Relaxed crystal structures

YBO3 (R-3c), relaxed in HSE06:
{"group": "R-3c", "cell": {"a": 4.963, "c": 16.68}, "sites": [["Y", "6b", 0, 0, 0], ["B", "6a", 0, 0, 0.25], ["O", "18e", 0.277, 0, 0.25]]}

YBO3 (C2/c), relaxed in HSE06:
{"group": "C2/c", "cell": {"a": 11.308, "b": 6.539, "c": 9.539, "beta": 112.87}, "sites": [["Y", "4c", 0.25, 0.25, 0], ["Y", "8f", 0.0856, 0.2563, 0.4994], ["B", "8f", 0.1194, 0.0372, 0.247], ["B", "4e", 0, 0.6772, 0.25], ["O", "8f", 0.1255, 0.0914, 0.1032], ["O", "8f", 0.2219, 0.0921, 0.3886], ["O", "8f", 0.0482, 0.5674, 0.3918], ["O", "8f", 0.3923, 0.3091, 0.2519], ["O", "4e", 0, 0.1336, 0.25]]}

TbY3O6 (Ia-3), relaxed in HSE06:
{"group": "Ia-3", "cell": {"a": 10.61}, "sites": [["Tb", "8a", 0, 0, 0], ["Y", "24d", 0.2824, 0, 0.25], ["O", "48e", 0.0991, 0.1413, 0.6303]]}
